Relaxed surfaces of ThNiPN (P4/nmm)

Miller indices refer to the conventional cell with roughly a = 4.0 Å, c = 7.9 Å. A slab's termination, or an adsorbate's site, needn't be the most stable one. Unless it was free, the lattice is the bulk crystal's, which may come from another functional.

A (102) slab (6 N, 6 Ni, 6 P and 6 Th atoms), relaxed in RPBE:
24
Lattice="4.0679 0 0 0 11.5156 0 0 0 22.8172" pbc="T T F"
N 3.051 8.017 7.917
Ni 3.051 2.152 8.2
P 1.017 3.008 8.375
Th 3.051 5.738 8.514
Th 1.017 8.775 8.672
P 3.051 11.496 8.693
Ni 1.017 0.851 9.09
N 1.017 6.55 9.273
N 3.051 5.082 10.703
Ni 3.051 10.742 10.878
Th 3.051 2.771 11.229
P 1.017 0.094 11.301
P 3.051 8.567 11.516
Th 1.017 5.89 11.588
Ni 1.017 9.435 11.939
N 1.017 3.579 12.114
N 3.051 2.111 13.544
Ni 3.051 7.81 13.728
P 1.017 8.68 14.124
Th 3.051 11.401 14.145
Th 1.017 2.923 14.303
P 3.051 5.653 14.442
Ni 1.017 6.509 14.618
N 1.017 0.644 14.901

A (102) slab with N added as an adsorbate (13 N, 12 Ni, 12 P and 12 Th atoms), relaxed in RPBE with the first 28 atoms held:
49
Lattice="8.1359 0 0 0 11.5156 0 0 0 22.8172" pbc="T T F"
N 3.051 8.017 6.667
N 7.119 8.017 6.667
Ni 3.051 2.152 6.95
Ni 7.119 2.152 6.95
P 1.017 3.008 7.125
P 5.085 3.008 7.125
Th 3.051 5.738 7.264
Th 7.119 5.738 7.264
Th 1.017 8.775 7.422
Th 5.085 8.775 7.422
P 3.051 11.496 7.443
P 7.119 11.496 7.443
Ni 1.017 0.851 7.84
Ni 5.085 0.851 7.84
N 1.017 6.55 8.023
N 5.085 6.55 8.023
N 3.051 5.082 9.453
N 7.119 5.082 9.453
Ni 3.051 10.742 9.628
Ni 7.119 10.742 9.628
Th 3.051 2.771 9.979
Th 7.119 2.771 9.979
P 1.017 0.094 10.051
P 5.085 0.094 10.051
Th 1.017 5.89 10.338
Th 5.085 5.89 10.338
P 3.051 8.567 10.266
P 7.119 8.567 10.266
Ni 1.061 9.44 10.74
Ni 5.123 9.44 10.73
N 0.989 3.597 10.863
N 5.07 3.594 10.87
N 3.033 2.137 12.294
N 7.075 2.123 12.282
Ni 2.536 7.847 12.411
Ni 6.601 7.899 12.438
P 0.529 8.669 12.838
P 4.582 8.781 12.854
Th 7.078 11.433 12.918
Th 2.986 11.45 12.905
Th 5.054 2.922 13.068
Th 0.952 2.981 13.097
P 2.692 5.701 13.132
P 6.55 5.782 13.132
Ni 0.619 6.483 13.36
Ni 4.612 6.657 13.376
N 0.966 0.668 13.676
N 5.047 0.671 13.672
N 7.668 4.923 13.965

A (102) slab with N added as an adsorbate (13 N, 12 Ni, 12 P and 12 Th atoms), relaxed in RPBE with the first 28 atoms held:
49
Lattice="8.1359 0 0 0 11.5156 0 0 0 22.8172" pbc="T T F"
N 3.051 8.017 6.667
N 7.119 8.017 6.667
Ni 3.051 2.152 6.95
Ni 7.119 2.152 6.95
P 1.017 3.008 7.125
P 5.085 3.008 7.125
Th 3.051 5.738 7.264
Th 7.119 5.738 7.264
Th 1.017 8.775 7.422
Th 5.085 8.775 7.422
P 3.051 11.496 7.443
P 7.119 11.496 7.443
Ni 1.017 0.851 7.84
Ni 5.085 0.851 7.84
N 1.017 6.55 8.023
N 5.085 6.55 8.023
N 3.051 5.082 9.453
N 7.119 5.082 9.453
Ni 3.051 10.742 9.628
Ni 7.119 10.742 9.628
Th 3.051 2.771 9.979
Th 7.119 2.771 9.979
P 1.017 0.094 10.051
P 5.085 0.094 10.051
Th 1.017 5.89 10.338
Th 5.085 5.89 10.338
P 3.051 8.567 10.266
P 7.119 8.567 10.266
Ni 1.005 9.448 10.633
Ni 5.097 9.448 10.633
N 1.038 3.608 10.881
N 5.064 3.608 10.881
N 3.051 1.958 12.184
N 7.119 2.064 12.275
Ni 3.051 7.743 12.478
Ni 7.119 7.837 12.484
P 1.038 8.667 12.787
P 5.064 8.667 12.787
Th 3.051 11.307 12.892
Th 7.119 11.391 12.892
Th 1.091 2.851 13.095
Th 5.011 2.851 13.095
P 7.119 5.701 13.203
Ni 1.025 6.545 13.417
Ni 5.077 6.545 13.417
N 1.033 0.57 13.662
N 5.069 0.57 13.662
P 3.051 5.722 13.768
N 3.051 4.133 14.029

A (102) slab (12 N, 12 Ni, 12 P and 12 Th atoms), relaxed in RPBE with the first 28 atoms held:
48
Lattice="8.1359 0 0 0 11.5156 0 0 0 22.8172" pbc="T T F"
N 3.051 8.017 6.667
N 7.119 8.017 6.667
Ni 3.051 2.152 6.95
Ni 7.119 2.152 6.95
P 1.017 3.008 7.125
P 5.085 3.008 7.125
Th 3.051 5.738 7.264
Th 7.119 5.738 7.264
Th 1.017 8.775 7.422
Th 5.085 8.775 7.422
P 3.051 11.496 7.443
P 7.119 11.496 7.443
Ni 1.017 0.851 7.84
Ni 5.085 0.851 7.84
N 1.017 6.55 8.023
N 5.085 6.55 8.023
N 3.051 5.082 9.453
N 7.119 5.082 9.453
Ni 3.051 10.742 9.628
Ni 7.119 10.742 9.628
Th 3.051 2.771 9.979
Th 7.119 2.771 9.979
P 1.017 0.094 10.051
P 5.085 0.094 10.051
Th 1.017 5.89 10.338
Th 5.085 5.89 10.338
P 3.051 8.567 10.266
P 7.119 8.567 10.266
Ni 1.059 9.443 10.704
Ni 5.127 9.442 10.704
N 0.995 3.587 10.868
N 5.063 3.586 10.868
N 3.01 2.145 12.305
N 7.078 2.146 12.303
Ni 2.529 7.833 12.421
Ni 6.596 7.834 12.425
P 0.502 8.694 12.776
P 4.568 8.695 12.777
Th 2.994 11.435 12.889
Th 7.062 11.435 12.884
Th 0.977 2.944 13.062
Th 5.045 2.944 13.062
P 2.58 5.714 13.258
P 6.647 5.714 13.256
Ni 0.53 6.565 13.352
Ni 4.598 6.566 13.354
N 0.966 0.662 13.649
N 5.035 0.663 13.65
